Relaxed structures: Fm-3m Pd(111) on Fm-3m Au(111)

13 cells of Pd(111) on 12 of Au(111), with [3-41] along [1-21]; the film is strained by +1.4% and +1.4% in the plane and −1.1% along its normal. The learned potential PET-MAD placed the film on the substrate, for up to three pairs of terminations. DFT then relaxed up to 6 Å on each side of the interface, with the rest of the substrate held and the rest of the film rigid, and the same atoms of each slab alone.

The interface (Au60Pd78), relaxed in r2SCAN+rVV10:
138
Lattice="0 10.0714 0 -8.722 -5.0357 0 0 0 38.4" pbc="T T F"
Au -8.721 -3.36 7.696
Au -7.267 -0.842 7.696
Au -4.359 -0.842 7.696
Au -8.721 1.676 7.696
Au -5.813 1.676 7.696
Au -2.906 1.676 7.696
Au -7.267 4.194 7.696
Au -4.359 4.194 7.696
Au -1.452 4.194 7.696
Au -5.813 6.712 7.696
Au -2.906 6.712 7.696
Au -1.452 9.229 7.696
Au -7.268 -2.522 10.124
Au -5.814 -0.004 10.124
Au -2.907 -0.004 10.124
Au -7.268 2.514 10.124
Au -4.361 2.514 10.124
Au -1.453 2.514 10.124
Au -5.814 5.032 10.124
Au -2.907 5.032 10.124
Au 0 5.032 10.124
Au -4.361 7.549 10.124
Au -1.453 7.55 10.124
Au 0 10.067 10.124
Au -7.268 -4.196 12.495
Au -5.815 -1.679 12.495
Au -2.907 -1.679 12.495
Au -7.268 0.839 12.495
Au -4.361 0.839 12.495
Au -1.454 0.839 12.495
Au -5.815 3.357 12.495
Au -2.907 3.357 12.495
Au 0 3.357 12.495
Au -4.361 5.875 12.495
Au -1.454 5.875 12.495
Au 0 8.393 12.495
Au -8.698 -3.351 14.847
Au -7.272 -0.846 14.846
Au -2.898 1.638 14.849
Au -5.833 1.659 14.818
Au -7.253 4.223 14.819
Au -4.323 4.171 14.817
Au -1.432 4.167 14.844
Au -5.777 6.722 14.848
Au -4.361 -0.863 14.874
Au -1.445 -0.833 14.876
Au -2.873 6.7 14.871
Au -0.007 6.719 14.854
Au -8.645 -4.907 17.22
Au -7.187 -2.491 17.231
Au -5.945 -0.005 17.219
Au -4.442 2.397 17.151
Au -1.466 2.43 17.225
Au -7.304 2.664 17.163
Au -2.812 4.894 17.212
Au -5.657 5.024 17.15
Au -0.036 5.063 17.229
Au -4.246 7.455 17.249
Au -3.011 -0.051 17.253
Au -1.399 7.652 17.251
Pd -2.871 8.361 19.541
Pd -8.27 -3.308 19.577
Pd -5.606 -2.485 19.58
Pd -7.513 -0.58 19.574
Pd -4.781 0.273 19.595
Pd -2.148 1.036 19.574
Pd -1.523 3.765 19.575
Pd -3.63 5.703 19.6
Pd -0.844 6.369 19.577
Pd -0.182 9.013 19.583
Pd -6.819 2.088 19.673
Pd -4.177 3.019 19.681
Pd -6.299 4.825 19.683
Pd -7.133 -2.133 21.826
Pd -4.429 -1.348 21.801
Pd -1.764 -0.554 21.795
Pd -6.413 0.564 21.848
Pd -3.743 1.393 21.842
Pd -1.093 2.182 21.823
Pd -8.449 2.522 21.839
Pd -0.378 4.871 21.825
Pd -7.838 5.241 21.846
Pd -5.129 6.029 21.845
Pd -2.412 6.819 21.801
Pd -5.771 3.309 21.883
Pd -3.072 4.143 21.851
Pd -8.71 -1.727 24.044
Pd -6.022 -0.975 24.043
Pd -3.347 -0.184 24.031
Pd -0.678 0.601 24.04
Pd -8.026 0.981 24.049
Pd -2.672 2.545 24.049
Pd -1.983 5.262 24.043
Pd -4.006 7.178 24.032
Pd -1.328 7.965 24.03
Pd -6.707 -3.674 24.051
Pd -5.35 1.748 24.056
Pd -7.372 3.695 24.054
Pd -4.677 4.475 24.057
Pd -8.282 -3.282 26.247
Pd -5.598 -2.507 26.247
Pd -7.611 -0.57 26.247
Pd -4.927 0.204 26.247
Pd -2.243 0.979 26.247
Pd -6.94 2.141 26.247
Pd -4.256 2.916 26.247
Pd -1.573 3.69 26.247
Pd -6.269 4.853 26.247
Pd -3.585 5.627 26.247
Pd -0.901 6.402 26.247
Pd -2.914 8.339 26.247
Pd -0.231 9.114 26.247
Pd -7.162 -2.121 28.444
Pd -4.479 -1.347 28.444
Pd -1.795 -0.572 28.444
Pd -6.491 0.59 28.444
Pd -3.808 1.365 28.444
Pd -1.124 2.14 28.444
Pd -8.504 2.527 28.444
Pd -5.82 3.302 28.444
Pd -3.137 4.076 28.444
Pd -0.453 4.851 28.444
Pd -7.833 5.239 28.444
Pd -5.149 6.013 28.444
Pd -2.466 6.788 28.444
Pd -6.718 -3.671 30.668
Pd -6.047 -0.96 30.668
Pd -3.364 -0.185 30.668
Pd -0.68 0.59 30.668
Pd -8.06 0.977 30.668
Pd -5.376 1.752 30.668
Pd -2.693 2.527 30.668
Pd -0.009 3.301 30.668
Pd -7.389 3.689 30.668
Pd -4.705 4.463 30.668
Pd -2.022 5.238 30.668
Pd -4.035 7.175 30.668
Pd -1.351 7.95 30.668

The strained slab of Fm-3m Pd(111) alone (Pd78), relaxed in r2SCAN+rVV10:
78
Lattice="0 10.0714 0 -8.722 -5.0357 0 0 0 25.6" pbc="T T F"
Pd -8.245 -3.267 7.285
Pd -5.561 -2.493 7.284
Pd -7.574 -0.557 7.284
Pd -4.89 0.219 7.283
Pd -2.206 0.995 7.284
Pd -6.904 2.157 7.284
Pd -4.22 2.931 7.284
Pd -1.537 3.708 7.283
Pd -6.233 4.868 7.283
Pd -3.55 5.642 7.282
Pd -0.865 6.416 7.283
Pd -2.878 8.353 7.283
Pd -0.193 9.127 7.284
Pd -7.127 -2.107 9.509
Pd -4.445 -1.332 9.508
Pd -1.761 -0.558 9.507
Pd -6.457 0.605 9.508
Pd -3.773 1.38 9.508
Pd -1.089 2.155 9.508
Pd -8.471 2.54 9.509
Pd -5.787 3.316 9.508
Pd -3.102 4.091 9.509
Pd -0.418 4.866 9.508
Pd -7.799 5.252 9.509
Pd -5.115 6.027 9.508
Pd -2.433 6.802 9.507
Pd -6.681 -3.658 11.702
Pd -8.694 -1.72 11.702
Pd -6.01 -0.946 11.702
Pd -3.326 -0.171 11.701
Pd -0.643 0.604 11.702
Pd -8.022 0.991 11.702
Pd -5.339 1.765 11.702
Pd -2.655 2.541 11.702
Pd -7.351 3.702 11.702
Pd -4.668 4.478 11.702
Pd -1.984 5.253 11.702
Pd -3.997 7.189 11.702
Pd -1.313 7.964 11.702
Pd -8.245 -3.27 13.898
Pd -5.562 -2.495 13.898
Pd -7.574 -0.558 13.898
Pd -4.891 0.216 13.898
Pd -2.207 0.991 13.898
Pd -6.904 2.153 13.898
Pd -4.22 2.928 13.898
Pd -1.536 3.702 13.898
Pd -6.233 4.864 13.898
Pd -3.549 5.639 13.898
Pd -0.865 6.414 13.898
Pd -2.878 8.351 13.898
Pd -0.194 9.126 13.898
Pd -7.126 -2.109 16.094
Pd -4.442 -1.335 16.094
Pd -1.758 -0.56 16.094
Pd -6.455 0.602 16.094
Pd -3.771 1.377 16.094
Pd -1.087 2.152 16.094
Pd -8.468 2.539 16.094
Pd -5.784 3.314 16.094
Pd -3.1 4.088 16.094
Pd -0.417 4.863 16.094
Pd -7.797 5.251 16.094
Pd -5.113 6.025 16.094
Pd -2.429 6.8 16.094
Pd -6.682 -3.659 18.318
Pd -8.695 -1.722 18.318
Pd -6.011 -0.948 18.318
Pd -3.327 -0.173 18.318
Pd -0.643 0.602 18.318
Pd -8.024 0.989 18.318
Pd -5.34 1.764 18.318
Pd -2.656 2.539 18.318
Pd -7.353 3.701 18.318
Pd -4.669 4.475 18.318
Pd -1.985 5.25 18.318
Pd -3.998 7.187 18.318
Pd -1.314 7.962 18.318
